Relaxed surfaces of Cu6ZnAl3 (P21/m)

Miller indices refer to the conventional cell with roughly a = 7.1 Å, b = 4.3 Å, c = 9.2 Å, beta = 111.8°. A slab's termination, or an adsorbate's site, needn't be the most stable one. Unless it was free, the lattice is the bulk crystal's, which may come from another functional.

A (010) slab (12 Al, 24 Cu and 4 Zn atoms), relaxed in r2SCAN:
40
Lattice="6.9613 0 0 -3.3449 8.5299 0 0 0 20.4499" pbc="T T F"
Al 3.309 1.908 6.915
Zn 1.244 3.634 6.947
Al -0.854 5.363 6.922
Cu 5.774 2.774 7.037
Al 5.456 0.173 7.059
Cu 0.892 1.09 7.082
Cu 3.725 4.463 7.066
Cu 1.666 6.175 7.067
Cu 4.118 7.036 7.136
Cu -0.388 7.914 7.07
Al 4.448 3.168 9.122
Al 0.306 6.611 9.122
Al -1.853 8.33 9.145
Cu 3.976 0.637 9.212
Cu -0.535 1.464 9.171
Cu 1.933 2.338 9.178
Cu -0.122 4.038 9.167
Zn 2.371 4.9 9.152
Cu -2.15 5.706 9.193
Cu 2.711 7.422 9.215
Cu 0.905 1.108 11.235
Cu -0.36 7.893 11.238
Al 5.469 0.2 11.305
Al 3.31 1.919 11.328
Cu 5.766 2.824 11.257
Zn 1.245 3.63 11.298
Cu 3.738 4.492 11.283
Al -0.831 5.362 11.328
Cu 1.683 6.192 11.272
Cu 4.152 7.066 11.279
Cu -0.502 1.494 13.313
Cu 4.005 0.616 13.38
Cu 1.951 2.355 13.383
Cu -0.108 4.067 13.384
Cu -2.157 5.756 13.413
Cu 2.724 7.44 13.368
Al -1.839 8.357 13.391
Al 4.47 3.167 13.527
Zn 2.373 4.895 13.503
Al 0.308 6.622 13.535

A (010) slab with Cl added as an adsorbate (12 Al, 1 Cl, 24 Cu and 4 Zn atoms), relaxed in r2SCAN with the first 20 atoms held:
41
Lattice="6.9613 0 0 -3.3449 8.5299 0 0 0 20.4499" pbc="T T F"
Al 3.309 1.908 5.665
Zn 1.244 3.634 5.697
Al -0.854 5.363 5.672
Al 5.456 0.173 5.809
Cu 0.892 1.09 5.832
Cu 5.774 2.774 5.787
Cu 3.725 4.463 5.816
Cu 1.666 6.175 5.817
Cu -0.388 7.914 5.82
Cu 4.118 7.036 5.886
Cu -0.535 1.464 7.921
Cu 1.933 2.338 7.928
Al 4.448 3.168 7.872
Cu -0.122 4.038 7.917
Zn 2.371 4.9 7.902
Cu -2.15 5.706 7.943
Al 0.306 6.611 7.872
Al -1.853 8.33 7.895
Cu 3.976 0.637 7.962
Cu 2.711 7.422 7.965
Al 5.481 0.196 10.033
Cu 0.909 1.078 10.04
Cu 5.762 2.808 10.027
Cu 3.739 4.492 10.015
Cu 1.655 6.169 10
Cu 4.145 7.054 10.038
Cu -0.355 7.89 9.994
Al 3.296 1.924 10.082
Zn 1.234 3.606 10.06
Al -0.837 5.352 10.063
Cu 4.001 0.554 12.08
Cu 6.367 1.478 12.078
Cu 1.957 2.352 12.145
Cu -0.153 4.067 12.117
Cu 2.68 7.358 12.056
Zn 2.349 4.865 12.249
Cu -2.183 5.712 12.162
Al -1.842 8.237 12.185
Al 4.43 3.16 12.279
Al 0.286 6.569 12.314
Cl 0.949 1.044 14.001

A (010) slab with Cl added as an adsorbate (12 Al, 1 Cl, 24 Cu and 4 Zn atoms), relaxed in r2SCAN with the first 20 atoms held:
41
Lattice="6.9613 0 0 -3.3449 8.5299 0 0 0 20.4499" pbc="T T F"
Al 3.309 1.908 5.665
Zn 1.244 3.634 5.697
Al -0.854 5.363 5.672
Al 5.456 0.173 5.809
Cu 0.892 1.09 5.832
Cu 5.774 2.774 5.787
Cu 3.725 4.463 5.816
Cu 1.666 6.175 5.817
Cu -0.388 7.914 5.82
Cu 4.118 7.036 5.886
Cu -0.535 1.464 7.921
Cu 1.933 2.338 7.928
Al 4.448 3.168 7.872
Cu -0.122 4.038 7.917
Zn 2.371 4.9 7.902
Cu -2.15 5.706 7.943
Al 0.306 6.611 7.872
Al -1.853 8.33 7.895
Cu 3.976 0.637 7.962
Cu 2.711 7.422 7.965
Cu 0.886 1.107 10.012
Cu 5.756 2.812 10.045
Cu 3.738 4.489 9.981
Cu 1.686 6.204 10.003
Cu 4.156 7.044 10.011
Cu -0.337 7.872 9.979
Al 5.482 0.205 10.075
Al 3.274 1.911 10.077
Zn 1.232 3.62 10.073
Al -0.829 5.342 10.105
Cu 3.991 0.609 12.135
Cu -0.551 1.447 12.12
Cu 2.735 7.44 12.131
Al -1.827 8.283 12.078
Cu 1.988 2.305 12.181
Al 4.399 3.196 12.221
Cu -0.152 4.122 12.204
Zn 2.416 4.963 12.179
Cu -2.158 5.755 12.19
Al 0.334 6.642 12.306
Cl 0.498 2.662 13.981

A (010) slab with Cl added as an adsorbate (12 Al, 1 Cl, 24 Cu and 4 Zn atoms), relaxed in r2SCAN with the first 20 atoms held:
41
Lattice="6.9613 0 0 -3.3449 8.5299 0 0 0 20.4499" pbc="T T F"
Al 3.309 1.908 5.665
Zn 1.244 3.634 5.697
Al -0.854 5.363 5.672
Al 5.456 0.173 5.809
Cu 0.892 1.09 5.832
Cu 5.774 2.774 5.787
Cu 3.725 4.463 5.816
Cu 1.666 6.175 5.817
Cu -0.388 7.914 5.82
Cu 4.118 7.036 5.886
Cu -0.535 1.464 7.921
Cu 1.933 2.338 7.928
Al 4.448 3.168 7.872
Cu -0.122 4.038 7.917
Zn 2.371 4.9 7.902
Cu -2.15 5.706 7.943
Al 0.306 6.611 7.872
Al -1.853 8.33 7.895
Cu 3.976 0.637 7.962
Cu 2.711 7.422 7.965
Al 5.464 0.178 10.043
Cu 0.907 1.118 10
Cu 5.787 2.82 10.003
Cu 3.721 4.48 10.047
Cu 4.157 7.065 10.02
Cu -0.359 7.89 9.968
Al 3.309 1.918 10.081
Zn 1.246 3.628 10.05
Al -0.841 5.346 10.099
Cu 1.672 6.171 10.053
Cu -0.534 1.45 12.032
Cu 4.01 0.634 12.136
Cu 2.722 7.47 12.145
Al -1.85 8.325 12.121
Cu 1.973 2.278 12.155
Al 4.509 3.17 12.226
Cu -0.138 4.105 12.172
Cu -2.126 5.771 12.204
Zn 2.478 5.012 12.291
Al 0.304 6.693 12.256
Cl 1.295 3.575 13.997
